Relaxed structures from a DFT study of these cases:
- an O vacancy near the interface of amorphous Al2O3 on amorphous InGaZnO4
- an O vacancy with added F near the interface of amorphous Al2O3 on amorphous InGaZnO4

They can include metastable forms and reference structures, such as a clean host or a free molecule. Learned potentials proposed many of the starting structures, and made any amorphous part.

A periodic cell (Al52FGa20In20O157Zn20, charge +2, net moment 1 μB), relaxed in r2SCAN:
270
Lattice="11 0 0 0 11 0 0 0 25.6374" pbc="T T T"
Ga 8.266 3.723 0.101
O 7.577 9.458 0.205
O 0.281 9.897 0.231
In 2.599 3.966 0.486
Zn 6.832 0.139 0.733
Zn 3.507 0.548 0.685
O 5.726 7.187 0.666
In 9.415 9.083 1.041
Ga 5.696 5.299 1.081
In 3.605 7.531 1.074
O 1.419 7.719 1.133
O 5.804 3.212 1.159
O 8.993 5.208 1.164
In 0.014 6.142 1.217
O 3.847 5.398 1.317
Zn 0.095 2.878 1.609
O 9.135 3.008 1.619
O 3.34 9.821 1.603
O 0.269 0.964 1.691
O 3.009 2.205 1.651
Zn 1.465 9.633 1.832
O 0.944 4.469 2.212
O 5.769 0.28 2.382
O 8.764 10.592 2.445
O 9.644 7.507 2.519
Ga 5.821 2.121 2.571
O 6.401 5.549 2.861
Zn 8.428 5.842 3.033
Ga 10.341 0.266 3.102
O 4.297 7.706 3.093
Ga 2.855 2.034 3.461
O 0.391 9.715 3.485
In 4.252 9.883 3.51
Zn 8.898 2.894 3.576
O 7.235 2.051 3.738
O 1.047 6.708 3.69
O 4.618 2.676 3.891
Zn 4.99 4.701 3.974
Ga 1.344 4.871 4.003
Ga 10.728 7.966 3.97
In 7.361 10.911 4.128
O 2.885 0.365 4.172
O 9.381 4.577 4.284
Zn 2.867 7.12 4.265
In 6.016 7.331 4.301
O 1.646 3.012 4.395
O 10.122 1.475 4.468
O 6.005 9.395 4.498
O 3.213 5.194 4.58
O 7.926 6.895 4.971
Zn 1.584 10.183 5.045
O 2.94 8.828 5.135
O 8.778 10.068 5.448
Ga 5.689 2.439 5.531
O 6.191 4.227 5.51
Zn 0.155 2.958 5.693
O 10.645 8.121 5.767
O 6.601 0.927 5.925
O 0.861 4.925 5.928
In 8.28 4.998 5.978
O 5.054 6.823 6.131
In 2.801 4.08 6.42
In 9.767 0.553 6.465
O 4.139 2.349 6.608
In 8.656 8.248 6.573
O 0.814 10.756 6.737
Zn 0.271 6.545 6.761
In 3.866 8.292 6.942
O 9.73 2.636 7.022
Zn 2.742 0.936 7.105
O 1.509 2.541 7.205
O 4.139 10.399 7.308
Zn 5.651 5.407 7.373
O 9.373 6.321 7.388
O 1.728 7.684 7.627
In 6.339 10.823 7.639
O 7.411 4.427 7.791
O 7.034 8.819 7.774
Ga 0.816 9.303 7.911
O 8.428 0.421 8.115
O 4.016 4.521 8.068
In 8.086 2.557 8.487
Ga 4.421 2.712 8.576
O 10.121 9.061 8.648
O 6.084 1.871 8.652
In 0.244 3.065 8.802
Zn 8.463 5.567 9.024
O 4.189 8.315 9.048
O 3.337 1.171 9.116
Ga 3.874 10.211 9.224
O 5.971 6.123 9.263
O 1.954 9.776 9.352
O 10.94 1.156 9.589
O 9.428 3.861 9.615
Zn 2.25 7.582 9.592
In 6.312 8.168 9.65
O 5.71 10.373 9.791
In 9.37 10.901 9.932
O 1.674 3.903 10.043
Zn 1.652 0.542 10.089
O 8.316 7.104 10.243
Ga 9.999 7.909 10.169
Ga 4.71 5.293 10.303
O 4.554 3.427 10.395
O 0.486 6.907 10.4
Zn 6.156 1.226 10.545
O 8.116 1.513 10.58
O 3.209 6.38 10.758
Ga 2.907 3.03 11.192
O 9.769 9.396 11.314
In 9.155 2.977 11.616
In 1.196 5.301 11.627
O 2.258 1.39 11.681
O 3.4 9.341 11.807
O 5.445 5.901 12.007
Zn 7.512 6.336 11.985
Ga 4.239 7.484 11.966
O 5.912 8.462 11.971
O 5.274 1.185 12.22
O 10.972 3.496 12.312
O 8.177 4.612 12.419
Zn 5.007 10.302 12.389
O 2.813 4.197 12.594
F 10.266 0.89 12.666
Ga 1.102 1.271 13.048
Ga 9.806 8.959 13.115
O 8.318 7.782 13.24
Ga 2.302 9.081 13.304
Zn 4.399 4.841 13.414
O 0.544 8.267 13.409
O 3.255 7.332 13.483
O 0.458 5.582 13.599
Ga 6.024 1.969 13.663
O 7.909 2.127 13.665
Ga 6.698 8.446 13.789
O 1.561 10.726 13.889
O 5.943 3.775 13.963
Al 7.774 4.068 14.05
Al 0.029 3.949 14.099
O 6.26 10.2 14.077
O 0.814 2.371 14.41
Al 0.623 6.952 14.62
O 9.53 10.011 14.595
In 9.312 1.111 14.918
O 9.406 3.743 14.887
O 7.475 5.588 15.027
O 3.131 9.213 15.089
O 5.74 7.61 15.227
O 4.149 5.676 15.312
Al 3.649 7.488 15.304
O 5.36 1.457 15.358
O 10.206 7.25 15.609
Al 1.973 10.418 15.646
O 1.975 6.737 15.683
Al 6.181 10.924 15.688
O 3.068 3.377 15.791
Al 5.84 5.716 15.829
O 0.668 4.245 16.019
Al 1.41 2.504 16.117
Al 2.467 5.033 16.057
Al 8.64 6.506 16.055
Al 9.845 8.994 16.062
O 7.818 0.312 16.261
O 2.254 0.984 16.304
O 8.19 8.275 16.338
Al 4.608 2.76 16.389
O 0.485 9.671 16.365
O 10.524 1.866 16.565
Al 9.808 3.58 16.711
O 5.752 4.111 16.755
O 5.529 9.748 16.809
Al 6.527 8.233 16.942
O 8.931 5.149 17.194
O 8.068 2.805 17.271
O 3.957 7.645 17.284
O 6.674 6.403 17.364
Al 7.277 4.33 17.626
O 2.738 10.154 17.696
Al 7.885 1.153 17.82
O 2.515 5.2 17.831
O 4.299 1.933 17.906
Al 4.19 9.29 17.855
Al 2.642 1.04 18.143
O 1.55 2.582 18.059
Al 0.993 9.582 18.08
Al 2.737 6.859 18.334
O 10.328 3.519 18.516
O 1.381 7.94 18.545
O 10.19 9.092 18.54
Al 10.879 1.782 18.643
O 6.469 0.526 18.672
Al 1.171 4.3 18.663
O 6.758 8.508 18.723
O 0.877 0.207 18.831
O 9.312 0.809 18.789
O 0.132 5.74 18.911
Al 9.466 5.046 19.241
Al 7.22 6.795 19.153
O 7.465 4.753 19.335
O 8.956 6.834 19.34
Al 10.709 7.436 19.268
Al 5.1 1.51 19.459
O 4.563 9.348 19.644
Al 9.476 10.28 19.654
Al 6.385 9.971 19.808
O 3.369 0.871 19.881
O 3.472 6.731 19.944
O 1.906 4.233 20.346
O 5.96 2.831 20.417
O 5.963 6.409 20.359
O 0.452 1.914 20.453
O 7.996 10.159 20.527
Al 0.959 0.197 20.724
Al 4.846 7.768 20.745
Al 6.153 4.647 20.775
O 2.058 9.761 20.849
O 5.601 0.37 20.927
O 9.768 4.678 20.963
O 0.125 7.479 20.99
Al 3.745 10.452 20.96
Al 2.962 5.473 21.068
O 10.442 10.348 21.081
Al 1.304 3 21.48
O 6.192 8.793 21.49
Al 6.566 1.727 21.748
O 4.391 4.575 21.653
Al 0.069 5.782 21.813
Al 1.665 8.163 21.766
O 3.615 8.264 21.999
Al 7.614 9.576 22.141
O 1.845 6.288 22.157
O 8.23 2.294 22.253
O 7.184 4.826 22.294
Al 8.864 4.136 22.399
O 0.986 0.448 22.548
O 2.698 2.429 22.486
O 0.482 3.997 22.641
O 3.866 10.923 22.77
Al 4.138 3.348 22.905
Al 10.615 10.198 22.861
O 9.072 9.046 22.99
O 7.097 0.092 23.107
O 5.596 2.342 23.127
O 9.834 5.978 23.077
Al 2.458 0.841 23.312
O 0.768 8.827 23.281
O 5.046 6.471 23.604
Al 4.152 7.931 23.625
Al 6.585 5.758 23.682
Al 5.358 10.843 23.732
Al 8.448 1.341 23.767
Al 9.306 7.451 23.775
O 9.935 0.44 24.163
O 9.3 3.675 24.167
O 7.605 7.136 24.205
O 5.38 9.137 24.24
Al 0.079 3.95 24.319
O 4.056 3.459 24.673
O 2.848 8.061 24.77
O 2.12 0.54 24.973
Al 5.681 2.615 25.033
Al 1.06 8.38 25.014
O 6.673 4.615 25.086
O 5.191 0.791 25.246
O 7.511 1.942 25.188
O 0.999 5.128 25.248
Al 6.562 8.198 25.177
O 0.512 2.553 25.304
O 10.267 7.628 25.27
Al 0.386 0.729 25.455

A periodic cell (Al52FGa20In20O157Zn20, charge +1), relaxed in HSE06:
270
Lattice="11 0 0 0 11 0 0 0 25.6374" pbc="T T T"
O 7.572 9.464 0.214
O 0.257 9.907 0.226
Ga 8.3 3.754 0.294
In 2.585 3.953 0.482
Zn 6.917 0.229 0.647
O 5.688 7.198 0.627
Zn 3.536 0.548 0.659
Ga 5.686 5.314 1.048
In 9.403 9.073 1.035
O 8.983 5.326 1.065
In 10.954 6.133 1.138
In 3.572 7.519 1.055
O 1.389 7.711 1.111
O 5.841 3.227 1.159
O 3.835 5.397 1.286
O 3.062 2.21 1.631
O 9.08 2.681 1.601
Zn 10.99 2.889 1.608
O 3.333 9.822 1.587
O 0.393 0.959 1.72
Zn 1.455 9.644 1.813
O 0.919 4.476 2.18
O 5.823 0.289 2.328
O 9.658 7.538 2.507
O 8.799 10.572 2.466
Ga 5.804 2.113 2.55
O 6.377 5.578 2.836
Zn 8.44 5.81 2.909
Ga 10.364 0.293 3.068
O 4.283 7.713 3.064
Ga 2.849 2.021 3.427
Zn 8.849 2.868 3.501
O 0.407 9.728 3.484
In 4.262 9.887 3.464
O 1.061 6.715 3.712
O 7.153 2.074 3.811
O 4.602 2.675 3.868
Zn 4.986 4.685 3.94
Ga 10.746 7.979 3.938
Ga 1.352 4.875 3.962
In 7.368 10.915 4.102
O 2.914 0.361 4.159
O 9.31 4.556 4.244
Zn 2.877 7.122 4.258
In 6.006 7.339 4.256
O 1.654 3.012 4.36
O 6.013 9.399 4.42
O 10.117 1.461 4.471
O 3.213 5.188 4.562
O 7.891 6.918 4.96
Zn 1.601 10.181 5.026
O 2.96 8.831 5.131
Ga 5.736 2.425 5.469
O 6.167 4.238 5.498
O 8.739 10.073 5.465
Zn 0.15 2.952 5.655
O 10.625 8.124 5.736
O 6.617 0.909 5.94
O 0.864 4.908 5.895
In 8.232 5.031 5.912
O 5.066 6.852 6.107
In 9.775 0.529 6.445
In 2.81 4.047 6.365
In 8.635 8.235 6.515
O 4.184 2.345 6.581
Zn 0.268 6.546 6.701
O 0.812 10.737 6.724
In 3.873 8.298 6.921
O 9.783 2.583 7.044
Zn 2.797 0.947 7.073
O 1.536 2.529 7.175
Zn 5.634 5.397 7.339
O 9.363 6.332 7.336
O 4.177 10.397 7.284
O 1.726 7.691 7.619
In 6.383 10.821 7.64
O 7.434 4.424 7.742
O 7.074 8.827 7.784
Ga 0.833 9.31 7.914
O 4.004 4.506 8.013
O 8.459 0.428 8.127
In 8.106 2.562 8.446
Ga 4.45 2.72 8.543
O 6.116 1.886 8.668
O 10.164 9.088 8.696
In 0.265 3.025 8.768
Zn 8.493 5.571 8.965
O 4.21 8.324 9.015
O 3.368 1.174 9.098
O 5.966 6.117 9.248
Ga 3.907 10.222 9.176
O 1.999 9.783 9.338
O 10.979 1.16 9.639
O 9.443 3.852 9.573
Zn 2.259 7.585 9.577
In 6.311 8.154 9.616
O 5.728 10.368 9.774
In 9.408 10.909 9.928
O 1.644 3.9 10.035
Zn 1.699 0.537 10.101
O 8.333 7.088 10.229
Ga 10.004 7.919 10.182
Ga 4.722 5.306 10.315
O 4.536 3.449 10.361
O 0.493 6.919 10.428
Zn 6.202 1.212 10.545
O 8.162 1.51 10.597
O 3.234 6.409 10.748
Ga 2.896 3.046 11.163
O 9.757 9.402 11.333
In 9.17 3.021 11.565
In 1.187 5.301 11.62
O 2.271 1.409 11.696
O 3.395 9.336 11.861
O 5.451 5.908 12.007
Zn 7.52 6.329 11.973
Ga 4.237 7.493 11.98
O 5.907 8.461 11.975
O 5.322 1.176 12.226
O 10.948 3.545 12.302
O 8.15 4.587 12.414
Zn 5.007 10.304 12.401
O 2.827 4.23 12.545
F 10.311 0.918 12.782
Ga 1.163 1.257 13.101
Ga 9.8 8.943 13.124
O 8.307 7.778 13.239
Zn 4.399 4.846 13.416
O 0.543 8.268 13.444
Ga 2.308 9.064 13.351
O 3.271 7.319 13.508
O 0.494 5.585 13.606
Ga 6.022 1.967 13.688
O 7.895 2.124 13.727
Ga 6.688 8.438 13.791
O 1.591 10.717 13.942
O 5.938 3.773 13.973
Al 0.041 3.957 14.085
Al 7.781 4.049 14.054
O 6.252 10.185 14.1
O 0.937 2.454 14.382
Al 0.626 6.942 14.64
O 9.52 9.99 14.603
In 9.281 1.081 14.93
O 9.429 3.766 14.873
O 7.478 5.566 15.035
O 3.126 9.184 15.124
O 5.749 7.591 15.234
O 4.153 5.661 15.333
Al 3.651 7.464 15.326
O 5.351 1.445 15.376
O 10.195 7.229 15.609
O 1.976 6.721 15.702
Al 1.985 10.395 15.707
Al 6.172 10.911 15.707
O 3.08 3.376 15.831
Al 5.847 5.689 15.835
Al 1.418 2.508 16.12
O 0.671 4.245 16.054
Al 2.467 5.023 16.085
Al 8.628 6.49 16.072
Al 9.842 8.97 16.053
O 7.809 0.294 16.272
O 2.251 0.983 16.321
Al 4.611 2.746 16.419
O 8.193 8.26 16.354
O 0.47 9.65 16.388
O 10.529 1.863 16.503
Al 9.829 3.575 16.693
O 5.763 4.091 16.768
O 5.52 9.726 16.813
Al 6.524 8.213 16.943
O 8.936 5.131 17.198
O 8.082 2.788 17.256
O 3.951 7.625 17.294
O 6.687 6.384 17.357
Al 7.292 4.307 17.627
O 2.723 10.134 17.678
Al 7.885 1.144 17.824
O 4.297 1.922 17.931
O 2.51 5.194 17.853
Al 4.179 9.271 17.855
O 1.54 2.575 18.064
Al 0.976 9.567 18.105
Al 2.635 1.038 18.156
Al 2.728 6.851 18.35
O 10.328 3.508 18.508
O 1.374 7.929 18.567
O 10.195 9.086 18.583
O 6.47 0.518 18.662
Al 10.887 1.781 18.661
Al 1.156 4.296 18.665
O 6.737 8.479 18.72
O 0.879 0.202 18.831
O 9.325 0.804 18.773
O 0.121 5.737 18.905
Al 9.459 5.042 19.226
Al 7.208 6.77 19.156
O 7.468 4.733 19.332
O 8.944 6.823 19.327
Al 10.696 7.427 19.288
Al 5.107 1.493 19.483
O 4.541 9.325 19.631
Al 9.475 10.29 19.669
Al 6.369 9.947 19.805
O 3.338 0.863 19.883
O 3.463 6.72 19.952
O 5.949 6.373 20.348
O 0.455 1.913 20.447
O 1.884 4.234 20.354
O 5.982 2.789 20.453
O 7.984 10.163 20.509
Al 0.968 0.194 20.724
Al 4.845 7.748 20.744
Al 6.148 4.61 20.793
O 2.05 9.748 20.844
O 5.558 0.337 20.888
O 9.768 4.699 20.95
O 0.101 7.466 21.012
Al 3.746 10.444 20.952
Al 2.951 5.467 21.073
O 10.437 10.374 21.091
O 6.199 8.771 21.448
Al 1.3 2.992 21.484
O 4.377 4.56 21.642
Al 6.596 1.65 21.816
Al 0.057 5.772 21.818
Al 1.653 8.168 21.774
O 3.61 8.255 21.995
Al 7.585 9.61 22.137
O 8.256 2.34 22.245
O 1.826 6.282 22.156
O 7.182 4.849 22.301
Al 8.864 4.193 22.393
O 0.992 0.469 22.531
O 2.689 2.447 22.502
O 0.445 3.98 22.634
O 3.854 10.926 22.755
Al 4.143 3.352 22.914
Al 10.6 10.239 22.874
O 6.989 0.101 23.001
O 9.054 9.072 22.985
O 5.602 2.375 23.124
O 9.783 5.931 23.089
Al 2.46 0.846 23.304
O 0.76 8.857 23.27
O 5.032 6.461 23.58
Al 4.146 7.926 23.623
Al 6.575 5.763 23.7
Al 5.345 10.844 23.721
Al 9.28 7.458 23.754
Al 8.696 1.721 23.861
O 9.986 0.527 24.175
O 9.31 3.538 24.192
O 7.58 7.165 24.178
O 5.365 9.137 24.229
Al 0.097 3.925 24.323
O 4.063 3.474 24.676
O 2.83 8.058 24.756
O 2.131 0.525 24.959
Al 5.713 2.64 25.014
Al 1.04 8.396 25.002
O 6.692 4.619 25.093
O 5.191 0.809 25.218
O 7.499 1.957 25.17
O 1.002 5.122 25.215
O 10.268 7.659 25.217
Al 6.553 8.221 25.175
O 0.568 2.563 25.325
Al 0.426 0.739 25.487
